Relaxed structures: amorphous Al68Hf11La11Si10 oxynitride with 17% N

A learned potential made each cell by melting and quenching, and DFT then relaxed it at 0 K.

A cell of the glass, with its volume free (Al27Hf4La5N10O49Si4), relaxed in r2SCAN+rVV10:
99
Lattice="10.7175 0 0 0 10.7175 0 0 0 10.7175" pbc="T T T"
O 4.858 4.747 0.122
N 2.632 0.582 0.193
O 6.442 1.467 0.279
O 3.26 6.625 0.409
O 9.144 2.416 0.519
N 0.627 8.21 0.537
O 7.27 4.312 0.649
La 3.237 2.921 0.665
La 8.723 6.593 0.756
Al 4 10.219 0.785
Al 4.617 7.735 0.911
Al 10.452 3.303 1.238
Hf 1.013 10.068 1.315
Al 2.013 7.435 1.388
N 9.593 10.69 1.45
Al 5.873 4.789 1.718
N 5.9 6.741 1.795
N 3.212 8.877 1.826
Si 6.004 1.582 1.86
O 5.204 2.999 1.955
O 10.149 4.866 1.969
O 4.881 0.398 2.078
O 8.198 8.2 2.564
Al 9.018 1.257 2.734
O 10.431 2.37 2.75
O 7.304 1.542 2.791
O 2.344 3.377 2.794
O 1.695 6.495 2.847
Al 9.396 9.419 2.792
Al 6.673 7.57 3.232
N 0.5 9.064 3.159
O 1.629 0.708 3.438
O 5.651 4.777 3.564
Si 9.892 4.846 3.602
Al 1.216 2.448 3.788
La 3.362 5.169 3.809
O 8.442 4.244 3.898
La 3.551 9.742 4.038
O 9.981 6.41 4.076
Al 0.82 7.509 4.123
N 9.33 0.102 4.206
O 5.561 8.614 4.152
Al 0.455 10.448 4.378
O 0.281 4.081 4.549
Al 6.993 4.776 4.664
O 7.328 6.566 4.722
O 2.5 7.638 5.006
O 7.955 8.836 5.314
Al 8.964 7.26 5.373
O 10.486 8.242 5.489
O 1.262 2.194 5.649
Si 8.417 10.404 5.6
O 3.787 0.931 5.871
O 7.026 0.522 5.983
O 1.255 10.325 6.002
O 3.391 4.672 6.149
O 4.983 6.486 6.146
Hf 6.103 8.118 6.124
Al 10.657 3.273 6.161
O 6.477 3.946 6.196
O 9.093 2.57 6.298
Al 2.203 1.021 6.631
O 1.034 5.998 6.634
Al 5.247 0.422 6.681
Hf 2.82 6.614 6.693
Al 5.05 4.82 6.793
Al 0.059 9.28 6.859
O 9.344 10.316 6.938
O 9.006 6.393 6.96
N 4.938 9.4 7.157
Hf 7.502 2.357 7.406
O 7.25 8.16 7.734
O 0.095 3.991 7.802
Al 10.496 5.838 7.8
O 5.809 1.372 8.012
O 0.4 8.205 8.141
O 1.811 1.765 8.347
O 2.631 10.161 8.376
O 5.06 5.141 8.483
O 3.355 7.231 8.542
Al 8.372 7.115 8.581
Al 3.916 8.944 8.659
Al 1.243 3.41 8.98
O 7.284 3.627 8.951
O 8.344 1.271 9.193
La 6.883 9.964 9.178
O 2.564 4.443 9.324
Si 1.837 0.412 9.415
O 9.802 6.139 9.375
Al 3.716 5.701 9.639
Al 6.341 4.925 9.742
O 7.194 6.425 9.704
Al 10.599 8.738 9.705
O 8.821 8.549 9.763
N 0.279 10.621 9.821
N 4.858 9.107 10.285
Al 7.611 2.693 10.438
Al 9.553 0.802 10.481
O 0.868 3.057 10.673

A cell of the glass, with its volume free (Al28Hf5La4N10O51Si4), relaxed in r2SCAN+rVV10:
102
Lattice="10.6901 0 0 0 10.6901 0 0 0 10.6901" pbc="T T T"
Al 2.747 6.409 0.236
Al 9.656 10.414 0.244
O 10.156 2.886 0.276
O 1.926 4.717 0.363
O 3.293 8.415 0.504
Al 4.795 9.327 0.48
O 10.217 8.805 0.625
O 7.085 2.219 0.702
Si 10.458 7.197 0.662
N 4.655 0.432 0.757
N 2.564 2.261 0.82
O 4.9 3.844 0.77
O 7.529 4.956 1.081
O 7.386 7.411 1.358
Al 3.227 4 1.473
Al 6.214 0.931 1.573
O 10.059 0.621 1.748
Al 6.433 3.592 1.654
O 3.561 5.902 1.706
O 1.9 10.099 1.748
Al 9.849 2.429 1.945
Al 2.926 0.942 2.086
O 5.084 8.765 2.14
O 10.575 6.746 2.178
Al 3.31 9.07 2.54
Al 7.239 5.976 2.618
Al 6.762 8.597 2.556
O 7.279 10.354 2.552
O 5.674 1.821 3.005
O 8.407 2.33 3.024
N 0.014 3.643 2.973
Al 0.507 10.618 3.04
Al 10.488 5.39 3.23
N 3.253 3.929 3.346
N 6.433 4.417 3.322
O 1.579 1.335 3.415
Al 3.082 5.917 3.39
O 2.739 7.697 3.406
O 3.743 10.639 3.445
Al 8.192 0.719 3.752
O 8.756 5.492 3.76
N 6.834 7.35 3.911
Al 8.038 3.803 4.015
O 0.69 9.134 3.997
O 1.361 5.697 4.104
Hf 1.522 3.175 4.18
Al 4.869 4.217 4.22
O 9.749 0.118 4.302
Al 1.217 7.491 4.385
Hf 5.062 0.911 4.71
O 4.401 5.985 4.654
Al 8.33 6.998 4.984
O 10.14 7.274 5.074
Al 5.372 7.486 5.078
Al 10.002 9.207 5.167
N 7.214 0.835 5.351
O 4.877 2.913 5.385
O 5.471 9.356 5.378
O 8.345 3.299 5.603
O 8.333 8.802 5.577
O 2.14 7.683 5.918
O 1.065 3.023 6.15
Al 7.07 9.844 6.082
Si 7.894 2.022 6.471
O 7.769 6.243 6.492
O 2.347 10.319 6.507
O 4.653 1.003 6.738
O 0.05 9.208 6.831
O 5.159 7.21 6.895
Si 1.673 8.907 6.88
Al 5.032 2.718 7.206
O 9.112 1.535 7.44
O 4.965 4.628 7.397
O 1.452 5.563 7.461
Al 6.342 5.89 7.464
La 0.705 0.992 7.603
O 6.783 2.548 7.568
Al 0.724 4.014 7.578
Hf 3.165 6.504 7.6
La 4.398 9.779 7.816
O 6.966 9.887 7.811
La 9.775 6.709 7.893
O 9.783 4.486 8.046
N 2.263 8.341 8.366
O 1.239 2.919 8.856
O 4.387 2.603 8.966
N 6.846 5.38 9.193
O 8.05 7.872 9.235
Si 7.309 9.301 9.293
O 2.887 0.119 9.412
La 8.361 3.202 9.421
N 3.756 6.101 9.442
Hf 4.979 4.552 9.553
O 0.206 10.671 9.713
O 5.79 8.986 9.821
Al 3.712 1.498 10.24
Hf 1.683 9.326 10.231
O 8.051 10.389 10.246
O 9.511 6.264 10.435
Al 7.705 6.399 10.538
Al 1.197 3.178 10.603
O 1.204 7.238 10.576

A cell of the glass, with its volume free (Al27Hf4La5N10O49Si4), relaxed in r2SCAN+rVV10:
99
Lattice="10.6021 0 0 0 10.6021 0 0 0 10.6021" pbc="T T T"
Al 2.343 0.975 0.171
O 4.411 7.806 0.207
O 7.156 8.18 0.197
Al 7.922 6.48 0.255
O 6.383 3.003 0.401
Al 5.09 1.78 0.51
O 5.773 0.188 0.594
O 8.493 4.752 0.575
O 0.534 5.762 0.798
N 1.298 2.227 0.977
Al 5.637 4.508 1.084
O 8.88 10.121 1.065
N 3.011 10.156 1.14
O 6.336 6.11 1.386
Al 5.085 7.33 1.748
Al 9.731 5.284 1.833
O 4.024 2.175 1.894
Hf 7.939 8.731 2.079
La 9.887 1.238 2.242
N 9.089 7.034 2.191
Al 4.889 10.268 2.164
Al 2.387 2.592 2.514
O 2.469 4.362 2.481
O 5.854 8.725 2.497
Al 2.093 10.058 2.739
O 5.511 4.076 2.763
O 0.56 9.296 2.846
O 9.991 3.936 2.918
O 4.055 6.525 2.869
O 5.827 0.998 3.074
Al 0.073 7.662 3.341
Si 2.766 5.667 3.437
O 1.454 6.578 3.439
O 1.599 1.159 3.454
Al 5.035 2.539 3.498
O 3.626 9.81 3.591
O 8.289 2.068 3.734
O 8.141 10.007 3.734
Al 9.03 3.547 4.338
Al 7.079 0.807 4.35
O 3.465 2.561 4.408
La 6.033 5.468 4.487
O 3.436 5.147 4.874
O 8.362 5.085 4.876
O 6.015 3.056 4.998
N 9.884 7.773 4.97
Al 2.192 1.489 5.119
Al 9.073 9.329 5.099
Al 4.073 9.935 5.257
O 5.709 10.559 5.288
O 10.159 0.027 5.656
Al 9.517 6.208 5.739
O 9.709 2.94 5.909
Al 3.239 3.756 5.999
O 7.628 1.169 6.108
O 1.687 2.856 6.116
O 7.729 9.016 6.23
N 2.841 0.264 6.256
O 4.669 8.667 6.412
Al 9.307 1.318 6.454
N 0.373 5.419 6.48
Al 6.197 9.726 6.799
Hf 6.326 2.561 6.938
Al 0.359 3.69 6.938
O 6.045 5.08 6.876
N 2.165 7.672 7.008
O 8.429 6.474 7.189
N 4.326 2.964 7.386
Si 1.579 6.157 7.359
O 2.838 5.009 7.476
Si 3.624 8.179 7.634
La 0.808 9.634 7.601
Al 8.194 8.122 7.693
O 5.756 0.633 7.856
Al 7.474 5.242 7.954
Hf 3.738 0.9 8.057
O 9.641 1.097 8.126
N 7.492 3.485 8.434
Hf 4.669 4.885 8.373
O 4.5 6.973 8.381
O 6.591 8.717 8.351
O 9.344 9.112 8.465
O 0.505 3.373 8.681
N 3.442 9.469 8.741
O 1.168 6.08 8.993
O 1.419 0.756 9.254
Al 10.579 1.871 9.389
O 6.73 6.087 9.363
Al 5.781 7.676 9.578
La 7.851 10.511 9.697
O 3.746 1.776 9.942
O 9.377 6.921 9.879
Al 7.986 3.335 10.218
Si 0.346 6.883 10.181
O 4.406 4.669 10.378
O 1.285 8.199 10.365
Al 2.962 8.844 10.437
O 9.155 2.034 10.524
La 2.005 4.202 10.459

A cell of the glass, with its volume free (Al29Hf5La4N11O51Si4), relaxed in r2SCAN+rVV10:
104
Lattice="10.8685 0 0 0 10.8685 0 0 0 10.8685" pbc="T T T"
O 2.227 10.386 0.204
Al 4.307 7.776 0.3
Al 5.616 10.832 0.336
Al 2.999 1.046 0.663
O 6.784 1.36 0.709
La 8.916 10.703 0.919
N 2.013 2.401 1.149
O 6.753 9.694 1.196
O 5.688 7.313 1.304
Al 0.359 5.272 1.473
O 3.041 7.992 1.493
O 4.481 0.511 1.642
O 10.311 3.683 1.613
Hf 1.407 9.179 1.629
O 6.94 4.538 1.979
O 10.285 9.027 1.973
Al 0.497 2.268 2.145
N 2.009 5.362 2.054
Si 6.494 8.408 2.185
Al 2.551 3.687 2.329
O 9.967 6.147 2.331
O 10.411 0.871 2.487
O 7.847 7.759 2.678
La 6.096 2.514 2.833
Al 2.691 6.804 2.834
Hf 8.632 4.562 2.927
Al 9.54 7.746 2.904
O 2.554 10.345 3.043
Al 4.336 10.44 3.124
O 4.067 3.683 3.178
O 1.343 7.904 3.357
N 5.587 9.061 3.527
O 8.053 10.764 3.538
O 1.318 2.971 3.608
N 8.396 2.737 3.713
Al 9.269 1.133 3.814
N 4.042 6.643 4.054
O 5.247 0.629 4.3
Al 4.176 4.883 4.505
Al 6.714 10.372 4.536
O 8.282 5.343 4.688
O 9.789 7.758 4.684
Si 4.724 8.02 4.755
Al 2.311 10.319 4.802
Al 0.615 8.167 4.956
Al 2.038 2.811 5.205
O 5.562 4.038 5.225
O 10.187 1.283 5.264
O 2.683 4.5 5.487
N 3.688 9.238 5.455
N 2.622 1.086 5.625
Al 9.157 6.439 5.681
N 0.843 9.773 5.665
O 5.921 7.621 5.784
O 10.518 5.384 6.023
La 9.302 3.322 6.131
O 1.559 7.207 6.071
O 6.848 0.004 6.234
Hf 4.575 0.565 6.339
Al 1.36 5.484 6.336
Hf 0.618 0.65 6.638
O 0.916 2.946 6.581
Si 5.823 3.616 6.781
Al 2.628 8.425 6.918
Al 6.294 6.611 7.109
O 8.142 6.768 7.098
O 7.36 3.443 7.177
N 4.883 2.31 7.291
O 5.387 5.09 7.558
O 3.7 7.196 7.614
O 9.552 0.81 7.748
Al 7.837 0.231 7.761
O 4.585 10.184 7.927
O 1.619 5.173 8.038
Al 1.386 3.244 8.334
N 1.939 9.333 8.43
O 1.289 1.317 8.532
O 7.573 9.466 8.469
Hf 3.556 5.526 8.596
Al 8.28 7.821 8.576
O 10.233 7.983 8.583
O 6.328 7.385 8.696
Al 5.763 9.084 8.754
O 7.068 1.09 9.044
O 10.614 3.188 9.006
O 3.04 3.485 8.995
Al 4.441 2.456 9.077
Al 10.511 1.247 9.271
Si 0.512 9.055 9.273
Al 3.302 10.187 9.417
O 10.521 10.331 9.83
O 4.035 0.995 10.02
O 5.612 3.371 10.014
Al 10.277 6.89 10.095
Al 7.12 2.417 10.156
O 8.53 7.024 10.159
O 4.145 6.25 10.308
N 4.774 9.332 10.301
O 8.171 3.829 10.357
Al 9.89 3.582 10.577
O 10.711 5.309 10.634
La 6.597 5.537 10.711
O 0.673 8.066 10.664
O 9.705 1.745 10.771

A cell of the glass, with its volume free (Al27Hf4La5N10O49Si4), relaxed in r2SCAN+rVV10:
99
Lattice="10.5314 0 0 0 10.5314 0 0 0 10.5314" pbc="T T T"
O 3.586 5.575 0.113
O 8.119 2.244 0.192
O 1.749 0.067 0.339
O 3.127 8.18 0.294
Al 7.257 5.563 0.363
O 0.196 2.816 0.473
Al 4.933 1.183 0.844
O 6.113 4.321 0.788
Al 7.721 0.594 0.935
O 4.16 2.712 1.085
O 9.589 0.401 1.184
Al 9.202 3.172 1.272
La 2.212 4.091 1.319
O 8.663 4.803 1.298
O 7.735 7.109 1.319
O 3.936 10.374 1.274
O 5.518 8.377 1.439
Al 9.487 6.42 1.623
O 10.216 8.238 1.786
Al 3.835 8.593 1.943
N 6.343 1.369 1.971
Al 2.325 0.316 2.058
Al 5.567 3.363 2.172
Si 9.54 9.635 2.176
O 0.736 5.751 2.318
O 7.931 9.565 2.325
Al 6.818 8.146 2.592
O 1.589 1.744 2.758
O 3.621 7.035 2.934
O 9.251 2.591 2.996
O 4.231 4.256 3.129
N 2.667 9.505 3.231
Al 6.134 0.576 3.631
Al 0.073 1.538 3.579
O 9.258 6.098 3.559
O 10.228 10.278 3.556
O 6.529 3.586 3.712
Al 4.728 5.849 3.676
Si 0.343 5.954 3.89
N 6.331 6.815 3.888
O 5.966 9.389 3.864
Al 2.612 7.926 4.097
O 4.493 1.064 4.205
Al 7.972 2.84 4.27
Al 8.02 6.655 4.647
O 7.377 1.203 4.808
O 0.59 4.632 4.831
N 1.056 7.248 4.76
Al 5.548 8.151 4.988
Al 3.505 10.259 4.971
N 8.606 8.327 5.162
Hf 10.442 9.089 5.25
O 10.388 1.815 5.298
O 3.844 8.45 5.294
La 4.733 3.062 5.425
O 4.191 5.75 5.405
Al 10.301 3.475 5.898
O 1.885 10.144 5.886
N 8.468 3.376 5.997
O 8.096 6.137 6.345
Hf 8.602 1.122 6.597
O 6.027 7.706 6.639
N 4.155 0.382 6.827
La 1.928 5.869 6.761
Al 7.807 7.999 6.799
O 9.877 10.156 6.766
Al 5.083 6.211 6.884
O 3.187 3.516 7.069
O 5.863 4.646 7.126
Al 7.631 4.622 7.079
Si 2.514 0.093 7.367
O 0.679 3.809 7.36
O 7.467 9.911 7.352
Si 1.953 2.98 8.015
O 0.31 6.691 8.014
O 6.789 1.943 8.067
O 3.883 6.398 8.147
Hf 5.679 0.149 8.207
N 1.662 1.344 8.164
O 9.368 1.783 8.384
O 8.41 7.764 8.47
O 2.466 9.436 8.515
Al 9.328 6.163 8.807
N 8.155 4.675 8.881
Al 8.491 9.514 8.87
Al 8.091 2.808 9.068
O 4.925 8.901 9.311
La 4.685 3.986 9.398
O 10.094 9.849 9.402
O 2.333 3.58 9.468
O 4.515 0.949 9.654
Hf 0.32 1.144 9.825
Al 4.225 7.025 9.816
O 6.052 6.67 9.927
La 0.89 8.097 10.001
Al 3.417 9.884 10.016
N 7.225 10.003 10.075
O 9.95 6.429 10.421
Al 6.356 8.41 10.397

A cell of the glass, with its volume free (Al28Hf5La4N10O51Si4), relaxed in r2SCAN+rVV10:
102
Lattice="10.6335 0 0 0 10.6335 0 0 0 10.6335" pbc="T T T"
Hf 8.363 3.537 0.039
O 4.048 4.492 0.079
Al 4.176 8.71 0.101
O 5.819 9.266 0.064
O 3.158 10.319 0.113
O 9.932 2.156 0.199
O 5.062 6.868 0.272
O 2.03 2.708 0.449
Hf 8.828 0.471 0.626
Al 0.19 6.218 0.68
O 10.08 4.549 0.809
Al 3.088 1.239 0.956
Al 0.375 3.026 1.224
Al 3.736 6.217 1.209
O 4.738 1.873 1.277
O 6.739 5.078 1.324
N 1.928 5.644 1.262
La 7.579 7.65 1.324
Al 0.896 10.281 1.5
O 3.439 8.034 1.605
N 7.857 2.27 1.843
O 7.565 10.03 1.81
O 9.752 6.982 1.889
O 10.036 0.23 2.31
O 2.028 0.848 2.273
Al 6.161 1.782 2.406
N 1.045 8.887 2.644
O 4.272 5.505 2.724
Al 5.893 4.822 2.829
O 0.109 2.646 2.912
Si 2.581 8.343 2.965
Al 2.377 5.231 3.178
O 5.619 3.162 3.347
O 2.649 3.481 3.337
Al 8.999 2.479 3.351
Al 7.66 10.391 3.54
O 5.931 0.397 3.57
Hf 0.061 7.095 3.743
Al 1.596 1.868 3.834
Al 10.467 9.888 3.804
O 8.814 9.112 3.856
O 0.69 5.123 3.994
N 2.392 6.982 3.996
O 3.599 9.213 4.002
O 6.758 5.639 4.117
Al 4.094 3.128 4.252
O 8.444 1.138 4.363
Al 4.472 0.055 4.543
O 3.477 1.494 4.543
O 0.757 0.422 4.758
N 9.027 3.749 4.869
N 9.109 6.501 4.851
Si 8.111 5.212 5.181
O 1.07 2.9 5.344
Si 0.068 4.254 5.25
Al 3.283 7.936 5.334
O 6.703 8.254 5.274
N 0.163 8.579 5.296
O 4.606 4.322 5.408
Al 6.076 6.623 5.536
Hf 8.888 8.295 5.888
O 4.888 10.154 6.13
O 4.468 7.009 6.264
Al 1.074 9.921 6.3
O 8.054 10.138 6.481
La 8.764 1.713 6.631
N 7.11 5.458 6.606
O 2.454 8.751 6.61
Al 6.403 9.455 6.684
N 0.239 4.949 6.78
Al 1.825 2.413 6.912
O 1.991 0.688 6.97
O 6.542 2.479 7.236
Hf 5.137 3.967 7.223
O 3.312 3.158 7.423
La 0.973 7.042 7.699
O 9.202 7.334 7.681
O 0.352 2.517 7.906
O 0.196 9.451 7.879
N 6.461 8.012 7.976
Al 7.694 6.519 8.088
Al 4.804 7.24 8.083
Si 0.019 4.082 8.226
La 3.595 10.509 8.24
O 6.204 10.552 8.269
O 5.043 5.555 8.538
Al 6.361 1.594 8.759
O 9.142 4.068 8.819
O 3.652 8.172 9.053
O 1.175 4.776 9.231
O 4.688 1.833 9.293
Al 6.802 9.248 9.292
Al 10.164 9.004 9.447
O 7.801 1.548 9.739
O 7.545 6.195 9.824
O 6.385 3.684 9.871
O 0.176 7.402 9.958
O 8.449 9.292 9.953
Al 5.949 5.462 10.228
Al 2.284 4.384 10.54
Al 4.925 2.986 10.551
O 0.085 10.212 10.6
